Relaxed structures from a DFT study of gaseous CoEt(CO)3; name: tricarbonyl(ethyl)cobalt

They can include metastable forms and fragments. An ion may have rearranged or come apart. Learned potentials proposed many of the starting structures.

The cation of CoEt(CO)3 (5 C, 1 Co, 5 H and 3 O atoms, charge +1, doublet), relaxed in ωB97X-D3(BJ):
14
pbc="F F F"
Co 0.418 0.32 -0.288
C -0.09 -1.201 1.204
C -0.908 0.028 1.115
H -0.614 -2.133 0.951
H 0.773 -1.227 0.386
H 0.503 -1.305 2.123
H -0.798 0.753 1.931
H -1.946 -0.071 0.779
C -0.067 2.114 -0.382
O -0.406 3.185 -0.432
C 2.095 0.327 -1.22
O 3.076 0.343 -1.766
C -0.683 -0.379 -1.79
O -1.353 -0.753 -2.61

The anion of CoEt(CO)3 (5 C, 1 Co, 5 H and 3 O atoms, charge -1, doublet), relaxed in ωB97X-D3(BJ):
14
pbc="F F F"
Co -1.325 -0.328 -0.26
C 1.394 0.933 0.37
C 0.723 -0.405 0.047
H 1.243 1.668 -0.441
H 2.49 0.847 0.526
H 0.975 1.386 1.286
H 0.927 -1.118 0.868
H 1.196 -0.837 -0.856
C -1.576 0.28 1.389
O -1.577 0.654 2.488
C -1.105 0.765 -1.641
O -0.799 1.455 -2.523
C -1.357 -2.08 -0.546
O -1.209 -3.219 -0.708

The neutral form of CoEt(CO)2 (4 C, 1 Co, 5 H and 2 O atoms, singlet), relaxed in ωB97X-D3(BJ):
12
pbc="F F F"
Co -0.206 0.469 0.43
C -0.398 -0.989 -1.112
C 0.94 -0.737 -0.527
H -0.817 -1.976 -0.923
H -1.247 -0.305 -0.622
H -0.514 -0.712 -2.159
H 1.367 -1.546 0.061
H 1.671 -0.269 -1.183
C 1.098 1.083 1.387
O 1.984 1.46 1.999
C -1.525 1.441 1.099
O -2.354 2.081 1.55

The cation of CoEt(CO)2 (4 C, 1 Co, 5 H and 2 O atoms, charge +1, doublet), relaxed in ωB97X-D3(BJ):
12
pbc="F F F"
Co -0.187 0.485 0.429
C -0.438 -1.012 -1.109
C 0.902 -0.785 -0.54
H -0.885 -1.98 -0.886
H -1.262 -0.295 -0.619
H -0.557 -0.734 -2.155
H 1.317 -1.569 0.089
H 1.643 -0.315 -1.182
C 1.289 1.052 1.379
O 2.212 1.365 1.933
C -1.607 1.574 1.124
O -2.427 2.215 1.536

The anion of CoEt(CO)2 (4 C, 1 Co, 5 H and 2 O atoms, charge -1, doublet), relaxed in ωB97X-D3(BJ):
12
pbc="F F F"
Co -0.203 0.387 1.053
C 0.3 -0.733 -1.761
C -0.266 -1.074 -0.374
H 0.241 -1.561 -2.491
H -0.227 0.12 -2.204
H 1.354 -0.44 -1.696
H -1.315 -1.399 -0.485
H 0.262 -1.958 0.021
C 0.498 1.981 0.771
O 0.957 3.036 0.602
C -0.662 0.692 2.731
O -0.94 0.95 3.831
